Relaxed structures: I-42m Cu2CdSnTe4(101) on P42/nmc ZrO2(101)

2 cells of Cu2CdSnTe4(101) on 4 of ZrO2(101), with [010] along [10-1]; the film is strained by +4.0% and +1.8% in the plane and −2.6% along its normal. The learned potential PET-MAD placed the film on the substrate, for up to three pairs of terminations. DFT then relaxed up to 6 Å on each side of the interface, with the rest of the substrate held and the rest of the film rigid, and the same atoms of each slab alone.

The strained slab of I-42m Cu2CdSnTe4(101) alone (8 Cd, 16 Cu, 8 Sn and 32 Te atoms), relaxed in r2SCAN+rVV10:
64
Lattice="0 6.3232 0 -14.3834 0 0 0 0 33.6" pbc="T T F"
Te -2.659 1.726 6.56
Te -9.851 4.887 6.559
Te -7.318 1.69 7.531
Te -0.126 4.851 7.532
Sn -4.795 2.822 7.675
Sn -11.987 5.983 7.676
Cu -2.001 0.054 8.436
Cu -9.192 3.217 8.436
Te -11.271 1.807 9.245
Te -4.079 4.968 9.246
Cd -6.505 0.115 9.78
Cd -13.696 3.277 9.78
Te -1.585 1.681 10.407
Te -8.777 4.843 10.407
Cu -10.726 0.114 11.141
Cu -3.533 3.275 11.142
Te -5.486 1.722 11.926
Te -12.678 4.884 11.926
Sn -0.627 0.083 12.505
Sn -7.819 3.245 12.505
Te -10.156 1.74 13.098
Te -2.964 4.901 13.098
Cu -4.963 0.079 13.857
Cu -12.155 3.241 13.857
Te -14.111 1.687 14.623
Te -6.919 4.848 14.623
Cd -9.274 0.061 15.207
Cd -2.083 3.222 15.207
Te -4.444 1.702 15.804
Te -11.636 4.863 15.804
Cu -13.595 0.08 16.581
Cu -6.403 3.242 16.581
Te -8.391 1.722 17.332
Te -1.2 4.884 17.332
Sn -3.532 0.083 17.911
Sn -10.724 3.245 17.911
Te -13.061 1.74 18.504
Te -5.87 4.901 18.504
Cu -7.869 0.079 19.263
Cu -0.677 3.241 19.263
Te -2.633 1.687 20.029
Te -9.825 4.848 20.029
Cd -12.18 0.061 20.613
Cd -4.988 3.222 20.613
Te -7.349 1.702 21.21
Te -0.158 4.863 21.21
Cu -2.116 0.08 21.987
Cu -9.308 3.242 21.987
Te -11.257 1.72 22.711
Te -4.065 4.882 22.711
Sn -6.383 0.064 23.298
Sn -13.575 3.226 23.298
Te -1.549 1.751 23.932
Te -8.74 4.912 23.932
Cu -10.627 0.275 24.772
Cu -3.435 3.436 24.772
Te -5.516 1.838 25.302
Te -12.707 5 25.302
Cd -8.289 2.668 25.611
Cd -1.098 5.83 25.611
Cu -11.563 3.05 26.282
Cu -4.372 6.212 26.282
Te -10.115 1.277 27.08
Te -2.924 4.439 27.08

The interface (8 Cd, 16 Cu, 112 O, 8 Sn, 32 Te and 56 Zr atoms), relaxed in r2SCAN+rVV10:
232
Lattice="0 6.3232 0 -14.3834 0 0 0 0 56" pbc="T T F"
O -12.605 5.756 7.193
O -9.009 5.756 7.193
O -5.413 5.756 7.193
O -1.818 5.756 7.193
O -14.381 2.259 7.408
O -10.786 2.259 7.408
O -7.19 2.259 7.408
O -3.594 2.259 7.408
Zr -12.59 1.315 8.022
Zr -8.994 1.315 8.022
Zr -5.399 1.315 8.022
Zr -1.803 1.315 8.022
Zr -14.365 4.576 8.139
Zr -10.769 4.576 8.139
Zr -7.173 4.576 8.139
Zr -3.577 4.576 8.139
O -12.579 3.701 8.711
O -8.983 3.701 8.711
O -5.387 3.701 8.711
O -1.791 3.701 8.711
O -10.796 0.112 8.97
O -7.2 0.112 8.97
O -3.604 0.112 8.97
O -0.009 0.112 8.97
O -12.59 1.537 10.107
O -8.995 1.537 10.107
O -5.399 1.537 10.107
O -1.803 1.537 10.107
O -14.379 4.298 10.374
O -10.783 4.298 10.374
O -7.187 4.298 10.374
O -3.591 4.298 10.374
Zr -14.382 0.289 11.021
Zr -10.786 0.289 11.021
Zr -7.19 0.289 11.021
Zr -3.594 0.289 11.021
Zr -12.584 3.415 10.967
Zr -8.988 3.415 10.967
Zr -5.392 3.415 10.967
Zr -1.796 3.415 10.967
O -12.584 5.743 11.593
O -8.988 5.743 11.593
O -5.393 5.743 11.593
O -1.797 5.743 11.593
O -10.789 2.171 11.873
O -7.193 2.171 11.873
O -3.597 2.171 11.873
O -0.001 2.171 11.873
O -12.585 3.611 13.056
O -8.99 3.611 13.056
O -5.394 3.611 13.056
O -1.798 3.611 13.056
O -10.787 0.022 13.351
O -7.192 0.022 13.351
O -3.596 0.022 13.351
O 0 0.022 13.351
Zr -10.787 2.328 13.943
Zr -7.192 2.328 13.943
Zr -3.596 2.328 13.943
Zr 0 2.328 13.943
Zr -12.585 5.489 13.943
Zr -8.99 5.489 13.943
Zr -5.394 5.489 13.943
Zr -1.798 5.489 13.943
O -12.585 1.471 14.535
O -8.99 1.471 14.535
O -5.394 1.471 14.535
O -1.798 1.471 14.535
O -10.787 4.206 14.83
O -7.192 4.206 14.83
O -3.596 4.206 14.83
O 0 4.206 14.83
O -12.585 5.655 16.014
O -8.99 5.655 16.014
O -5.394 5.655 16.014
O -1.798 5.655 16.014
O -10.787 2.067 16.309
O -7.192 2.067 16.309
O -3.596 2.067 16.309
O 0 2.067 16.309
Zr -12.585 1.211 16.901
Zr -8.99 1.211 16.901
Zr -5.394 1.211 16.901
Zr -1.798 1.211 16.901
Zr -10.787 4.372 16.901
Zr -7.192 4.372 16.901
Zr -3.596 4.372 16.901
Zr 0 4.372 16.901
O -12.585 3.516 17.493
O -8.99 3.516 17.493
O -5.394 3.516 17.493
O -1.798 3.516 17.493
O -10.787 6.251 17.788
O -7.192 6.251 17.788
O -3.596 6.251 17.788
O 0 6.251 17.788
O -12.585 1.377 18.972
O -8.99 1.377 18.972
O -5.394 1.377 18.972
O -1.798 1.377 18.972
O -10.787 4.112 19.267
O -7.192 4.112 19.267
O -3.596 4.112 19.267
O 0 4.112 19.267
Zr -10.787 0.094 19.859
Zr -7.192 0.094 19.859
Zr -3.596 0.094 19.859
Zr 0 0.094 19.859
Zr -12.585 3.256 19.859
Zr -8.99 3.256 19.859
Zr -5.394 3.256 19.859
Zr -1.798 3.256 19.859
O -12.585 5.561 20.451
O -8.99 5.561 20.451
O -5.394 5.561 20.451
O -1.798 5.561 20.451
O -10.787 1.973 20.746
O -7.192 1.973 20.746
O -3.596 1.973 20.746
O 0 1.973 20.746
O -8.979 3.4 21.942
O -5.357 3.402 21.921
O -1.793 3.421 21.942
O -12.581 3.453 21.932
O -10.778 6.13 22.195
O -7.192 6.165 22.246
O -3.603 6.181 22.213
O -0.03 6.163 22.197
Zr -7.241 2.102 22.848
Zr -14.374 2.183 22.817
Zr -10.847 2.159 22.813
Zr -3.605 2.193 22.824
Zr -8.995 5.284 22.781
Zr -5.381 5.267 22.813
Zr -1.82 5.317 22.786
Zr -12.605 5.356 22.82
O -12.609 1.251 23.271
O -9.077 1.273 23.441
O -1.798 1.296 23.439
O -5.386 1.285 23.454
O -10.775 4.042 23.724
O -7.107 3.966 23.692
O -14.346 4.089 23.7
O -3.61 4.071 23.695
O -8.778 5.442 24.813
O -5.387 5.455 24.886
O -1.816 5.473 24.854
O -12.537 5.562 24.917
O -7.267 1.728 25.083
O -14.354 1.917 25.081
O -3.583 1.979 25.098
O -10.906 1.849 25.163
Zr -5.413 1.074 25.632
Zr -9.127 0.971 25.677
Zr -1.816 1.064 25.655
Zr -7.177 4.264 25.747
Zr -0.041 4.322 25.747
Zr -10.861 4.191 25.772
Zr -3.602 4.215 25.82
Zr -12.729 1.052 25.911
O -5.473 3.201 26.209
O -8.983 3.23 26.437
O -1.769 3.325 26.373
O -12.681 3.406 26.404
O -10.455 5.946 26.608
O -0.052 6.198 26.63
O -3.529 6.275 26.566
O -7.021 6.061 26.826
Cu -9.762 2.897 28.252
Cu -2.954 0.054 28.421
Te -11.646 1.313 28.713
Te -4.227 4.261 28.912
Cd -6.558 5.757 29.065
Cd -13.694 2.674 29.862
Te -1.874 1.521 30.032
Te -9.029 4.616 29.953
Cu -10.969 6.159 30.709
Cu -3.911 2.812 30.96
Te -5.917 1.258 31.323
Te -12.967 4.717 31.545
Sn -8.104 2.928 32.027
Sn -1.006 6.083 32.078
Te -10.455 1.464 32.644
Te -3.324 4.589 32.721
Cu -12.463 2.943 33.396
Cu -5.271 6.104 33.396
Te -0.035 1.389 34.162
Te -7.227 4.55 34.162
Cd -2.39 2.924 34.746
Cd -9.582 6.086 34.746
Te -4.752 1.404 35.343
Te -11.943 4.565 35.343
Cu -6.71 2.944 36.12
Cu -13.902 6.105 36.12
Te -8.699 1.424 36.871
Te -1.507 4.586 36.871
Sn -11.032 2.947 37.45
Sn -3.84 6.109 37.45
Te -13.369 1.442 38.043
Te -6.178 4.603 38.043
Cu -0.985 2.943 38.802
Cu -8.177 6.104 38.802
Te -2.941 1.389 39.568
Te -10.132 4.55 39.568
Cd -5.296 2.924 40.152
Cd -12.488 6.086 40.152
Te -7.657 1.404 40.749
Te -0.465 4.565 40.749
Cu -9.616 2.944 41.526
Cu -2.424 6.105 41.526
Te -11.604 1.424 42.277
Te -4.413 4.586 42.277
Sn -13.937 2.947 42.856
Sn -6.745 6.109 42.856
Te -1.891 1.442 43.449
Te -9.083 4.603 43.449
Cu -3.862 2.959 44.229
Cu -11.054 6.121 44.229
Te -5.798 1.366 44.968
Te -12.989 4.528 44.968
Cd -8.066 2.977 45.585
Cd -0.875 6.138 45.585
Te -10.479 1.5 46.122
Te -3.288 4.662 46.122
Cu -12.556 2.911 46.942
Cu -5.365 6.072 46.942
Sn -2.577 2.511 47.696
Sn -9.768 5.673 47.696
Te -0.069 1.376 47.855
Te -7.261 4.538 47.855
Te -4.706 1.418 48.837
Te -11.898 4.58 48.837

The strained slab of I-42m Cu2CdSnTe4(101) alone (8 Cd, 16 Cu, 8 Sn and 32 Te atoms), relaxed in r2SCAN+rVV10:
64
Lattice="0 6.3232 0 -14.3834 0 0 0 0 33.6" pbc="T T F"
Te -11.672 1.029 6.536
Te -4.481 4.191 6.536
Cu -10.235 2.818 7.31
Cu -3.044 5.98 7.31
Cd -13.499 2.429 7.975
Cd -6.307 5.591 7.975
Te -1.886 1.575 8.298
Te -9.078 4.737 8.298
Cu -11.152 0.018 8.835
Cu -3.96 3.18 8.836
Te -5.844 1.483 9.669
Te -13.036 4.645 9.669
Sn -8.209 2.957 10.307
Sn -1.017 6.118 10.307
Te -10.54 1.458 10.888
Te -3.349 4.62 10.888
Cu -12.482 2.983 11.631
Cu -5.291 6.145 11.631
Te -0.055 1.429 12.397
Te -7.247 4.591 12.397
Cd -2.41 2.964 12.98
Cd -9.602 6.126 12.98
Te -4.771 1.444 13.577
Te -11.963 4.606 13.577
Cu -6.73 2.984 14.355
Cu -13.922 6.146 14.355
Te -8.718 1.464 15.105
Te -1.527 4.626 15.105
Sn -11.051 2.987 15.684
Sn -3.86 6.149 15.684
Te -13.389 1.482 16.277
Te -6.197 4.644 16.277
Cu -1.004 2.983 17.037
Cu -8.196 6.145 17.037
Te -2.96 1.429 17.803
Te -10.152 4.591 17.803
Cd -5.315 2.964 18.387
Cd -12.507 6.126 18.387
Te -7.676 1.444 18.984
Te -0.485 4.606 18.984
Cu -9.635 2.984 19.761
Cu -2.444 6.146 19.761
Te -11.624 1.464 20.512
Te -4.432 4.626 20.512
Sn -13.957 2.987 21.09
Sn -6.765 6.149 21.09
Te -1.911 1.482 21.683
Te -9.102 4.644 21.683
Cu -3.882 2.999 22.463
Cu -11.073 6.161 22.463
Te -5.817 1.407 23.202
Te -13.009 4.568 23.202
Cd -8.086 3.017 23.819
Cd -0.894 6.179 23.819
Te -10.499 1.54 24.357
Te -3.307 4.702 24.357
Cu -12.576 2.951 25.177
Cu -5.384 6.112 25.177
Sn -2.596 2.552 25.93
Sn -9.788 5.713 25.93
Te -0.089 1.416 26.09
Te -7.28 4.578 26.09
Te -4.725 1.459 27.071
Te -11.917 4.62 27.071
